Relaxed point defects in Sb4Se3S3 (Pmc21)

Each is one defect in a periodic cell, named by the atoms that it adds and removes. Nearby atoms may have rearranged, and its site needn't be the most stable one. Unless it was free, the lattice is the bulk crystal's, which may come from another functional.

P in place of one S atom (PS17Sb24Se18, charge +1), loosely relaxed in r2SCAN+rVV10:
60
Lattice="0 11.4071 0 0 0 11.6107 11.7391 0 0" pbc="T T T"
Se 0.003 7.068 0.326
Se 3.97 7.146 0.327
Se 7.866 7.156 0.298
S 9.903 2.3 0.77
S 2.083 2.215 1.005
S 5.954 2.332 1.002
Sb 2.047 9.015 1.388
Sb 5.945 9.014 1.418
Sb 9.814 9.025 1.379
Se 7.861 10.929 2.044
Se 0.037 10.901 2.119
Se 3.959 10.887 2.132
S 1.924 5.052 3.003
S 5.859 5.082 3.008
S 9.762 5.055 2.984
Sb 7.783 3.345 3.643
Sb 11.7 3.281 3.614
Sb 3.875 3.331 3.677
S 3.905 7.874 3.946
S 7.824 7.892 3.93
S 11.73 7.897 3.935
Se 1.939 1.409 4.721
Se 5.838 1.399 4.748
Se 9.754 1.386 4.73
Sb 1.937 6.593 5.011
Sb 5.851 6.588 5.022
Sb 9.767 6.604 4.984
Sb 7.775 10.407 5.72
Sb 3.839 10.394 5.766
Sb 11.707 10.361 5.762
Se 11.702 4.318 5.987
Se 7.797 4.35 6.044
Se 3.888 4.386 6.059
S 5.802 9.167 6.84
S 9.721 9.162 6.818
S 1.888 9.119 6.865
Sb 1.9 2.419 7.132
Sb 5.841 2.398 7.148
Sb 9.747 2.412 7.122
Se 3.867 0.579 7.908
Se 7.799 0.575 7.882
Se 11.713 0.59 7.903
S 1.27 5.723 8.8
S 9.712 6.376 8.806
S 5.921 6.413 8.852
Sb 7.826 8.035 9.45
P 0.255 3.969 9.478
Sb 11.68 7.927 9.499
Sb 4.085 8.253 9.599
S 7.817 3.594 9.746
S 3.956 3.577 9.776
Se 5.876 10.004 10.53
Se 2.007 10.066 10.602
Se 9.88 10.118 10.586
Sb 5.901 4.784 10.891
Sb 9.837 4.84 10.863
Sb 2.06 4.456 11.201
Sb 0.015 0.704 11.435
Sb 4.008 0.99 11.545
Sb 7.877 1.128 11.462

P in place of one S atom (PS17Sb24Se18, charge -1), loosely relaxed in r2SCAN+rVV10:
60
Lattice="0 11.4071 0 0 0 11.6107 11.7391 0 0" pbc="T T T"
Se 0.013 7.043 0.277
Se 3.92 7.048 0.271
Se 7.836 7.063 0.278
S 2 2.23 1.013
S 5.919 2.239 1.025
S 9.816 2.237 1.026
Sb 1.977 8.999 1.373
Sb 5.891 9 1.374
Sb 9.805 9.001 1.375
Se 0.013 10.846 2.136
Se 3.928 10.844 2.131
Se 7.841 10.844 2.136
P 1.956 5.108 2.894
S 5.892 5.085 3.04
S 9.768 5.09 3.041
Sb 3.828 3.438 3.594
Sb 0.079 3.451 3.594
Sb 7.823 3.334 3.712
S 0.003 7.894 3.981
S 3.952 7.878 3.964
S 7.851 7.878 3.95
Se 1.955 1.416 4.741
Se 5.901 1.314 4.817
Se 9.733 1.306 4.825
Sb 1.97 6.536 4.988
Sb 5.894 6.643 5.057
Sb 9.786 6.648 5.06
Sb 7.802 10.548 5.745
Sb 3.872 10.385 5.775
Sb 11.724 10.384 5.776
Se 3.92 4.335 6.055
Se 7.818 4.34 6.097
Se 11.713 4.336 6.058
S 5.804 9.163 6.832
S 9.771 9.167 6.833
S 1.92 9.166 6.894
Sb 1.928 2.425 7.127
Sb 5.831 2.388 7.169
Sb 9.775 2.383 7.175
Se -0.001 0.576 7.931
Se 3.88 0.576 7.921
Se 7.805 0.55 7.981
S 1.959 6.323 8.819
S 5.881 6.325 8.821
S 9.781 6.325 8.821
Sb 11.736 8.049 9.474
Sb 3.907 8.051 9.466
Sb 7.823 8.063 9.482
S 3.906 3.541 9.789
S 7.812 3.525 9.776
S 11.723 3.543 9.792
Se 1.969 9.999 10.573
Se 5.874 10 10.569
Se 9.801 10.007 10.571
Sb 1.949 4.823 10.879
Sb 5.86 4.792 10.854
Sb 9.771 4.792 10.854
Sb 0.021 0.983 11.557
Sb 3.956 0.988 11.556
Sb 7.859 0.998 11.555

P in place of one S atom (PS17Sb24Se18, atomic moments summing to 0.5 μB), loosely relaxed in r2SCAN+rVV10:
60
Lattice="0 11.4071 0 0 0 11.6107 11.7391 0 0" pbc="T T T"
Se 7.812 7.04 0.25
Se 11.712 7.07 0.207
Se 3.9 7.043 0.261
S 5.879 2.25 1.046
S 9.795 2.246 1.029
S 1.967 2.266 1.065
Sb 1.957 8.993 1.336
Sb 9.773 9.016 1.332
Sb 5.864 9.001 1.36
Se 3.898 10.825 2.138
Se 7.816 10.843 2.128
Se 11.733 10.82 2.138
S 9.699 5.025 3.044
S 5.934 5.049 3.096
P 1.424 5.749 3.055
Sb 3.952 3.51 3.622
Sb 0.031 3.604 3.621
Sb 7.8 3.229 3.728
S 0.154 7.496 3.763
S 7.881 7.845 3.938
S 4.033 7.817 4.081
Se 1.996 1.298 4.813
Se 9.803 1.314 4.814
Se 5.832 1.403 4.768
Sb 9.803 6.557 5.062
Sb 5.986 6.688 5.16
Sb 2.189 6.498 5.333
Sb 3.916 10.406 5.74
Sb 7.853 10.405 5.7
Sb 0.058 10.583 5.695
Se 0.004 4.331 6.123
Se 7.859 4.28 6.111
Se 3.92 4.365 6.083
S 9.803 9.142 6.704
S 5.905 9.111 6.847
S 1.955 9.224 6.793
Sb 1.991 2.347 7.173
Sb 5.925 2.31 7.21
Sb 9.794 2.409 7.171
Se 0.007 0.539 7.926
Se 3.955 0.516 7.946
Se 7.838 0.52 7.926
S 1.936 6.34 8.811
S 5.851 6.322 8.809
S 9.76 6.327 8.771
Sb 11.696 8.086 9.422
Sb 3.884 8.08 9.472
Sb 7.779 8.06 9.454
S 3.869 3.527 9.791
S 7.781 3.516 9.767
S 11.712 3.51 9.764
Se 1.942 9.996 10.542
Se 9.769 10.028 10.538
Se 5.857 9.999 10.561
Sb 1.919 4.811 10.837
Sb 5.842 4.811 10.846
Sb 9.751 4.807 10.8
Sb 0.01 1.017 11.589
Sb 3.904 1.036 11.585
Sb 7.831 1.007 11.559
